Relaxed crystal structures

AcMgZn2 (Fm-3m), relaxed in r2SCAN:
{"group": "Fm-3m", "cell": {"a": 7.285}, "sites": [["Ac", "4a", 0, 0, 0], ["Mg", "4b", 0.5, 0.5, 0.5], ["Zn", "8c", 0.25, 0.25, 0.25]]}

InAcTe2 (Fm-3m), relaxed in r2SCAN:
{"group": "Fm-3m", "cell": {"a": 8.104}, "sites": [["Ac", "4a", 0, 0, 0], ["In", "4b", 0.5, 0.5, 0.5], ["Te", "8c", 0.25, 0.25, 0.25]]}

Na2AcIn (Fm-3m), relaxed in r2SCAN:
{"group": "Fm-3m", "cell": {"a": 7.819}, "sites": [["Ac", "4a", 0, 0, 0], ["In", "4b", 0.5, 0.5, 0.5], ["Na", "8c", 0.25, 0.25, 0.25]]}

NaAcPd2 (Fm-3m), relaxed in r2SCAN:
{"group": "Fm-3m", "cell": {"a": 7.231}, "sites": [["Ac", "4a", 0, 0, 0], ["Na", "4b", 0.5, 0.5, 0.5], ["Pd", "8c", 0.25, 0.25, 0.25]]}

Ac2RuPd (Fm-3m), relaxed in r2SCAN:
{"group": "Fm-3m", "cell": {"a": 7.465}, "sites": [["Ru", "4a", 0, 0, 0], ["Pd", "4b", 0.5, 0.5, 0.5], ["Ac", "8c", 0.25, 0.25, 0.25]]}

Ac2IrBi (Fm-3m), no spin, relaxed in r2SCAN:
{"group": "Fm-3m", "cell": {"a": 7.898}, "sites": [["Ir", "4a", 0, 0, 0], ["Bi", "4b", 0.5, 0.5, 0.5], ["Ac", "8c", 0.25, 0.25, 0.25]]}

Ac2AuTl (Fm-3m), no spin, relaxed in r2SCAN:
{"group": "Fm-3m", "cell": {"a": 8.039}, "sites": [["Au", "4a", 0, 0, 0], ["Tl", "4b", 0.5, 0.5, 0.5], ["Ac", "8c", 0.25, 0.25, 0.25]]}

Ac2PtPb (Fm-3m), relaxed in r2SCAN:
{"group": "Fm-3m", "cell": {"a": 7.958}, "sites": [["Pt", "4a", 0, 0, 0], ["Pb", "4b", 0.5, 0.5, 0.5], ["Ac", "8c", 0.25, 0.25, 0.25]]}

Ac2PtGe (Fm-3m), relaxed in r2SCAN:
{"group": "Fm-3m", "cell": {"a": 7.689}, "sites": [["Pt", "4a", 0, 0, 0], ["Ge", "4b", 0.5, 0.5, 0.5], ["Ac", "8c", 0.25, 0.25, 0.25]]}

Ac2PdGe (Fm-3m), relaxed in r2SCAN:
{"group": "Fm-3m", "cell": {"a": 7.715}, "sites": [["Pd", "4a", 0, 0, 0], ["Ge", "4b", 0.5, 0.5, 0.5], ["Ac", "8c", 0.25, 0.25, 0.25]]}

NaAcHg2 (Fm-3m), no spin, relaxed in r2SCAN:
{"group": "Fm-3m", "cell": {"a": 7.728}, "sites": [["Ac", "4a", 0, 0, 0], ["Na", "4b", 0.5, 0.5, 0.5], ["Hg", "8c", 0.25, 0.25, 0.25]]}

Ac2AuAl (Fm-3m), relaxed in r2SCAN:
{"group": "Fm-3m", "cell": {"a": 7.916}, "sites": [["Au", "4a", 0, 0, 0], ["Al", "4b", 0.5, 0.5, 0.5], ["Ac", "8c", 0.25, 0.25, 0.25]]}

Ac2PtSi (Fm-3m), relaxed in r2SCAN:
{"group": "Fm-3m", "cell": {"a": 7.663}, "sites": [["Pt", "4a", 0, 0, 0], ["Si", "4b", 0.5, 0.5, 0.5], ["Ac", "8c", 0.25, 0.25, 0.25]]}
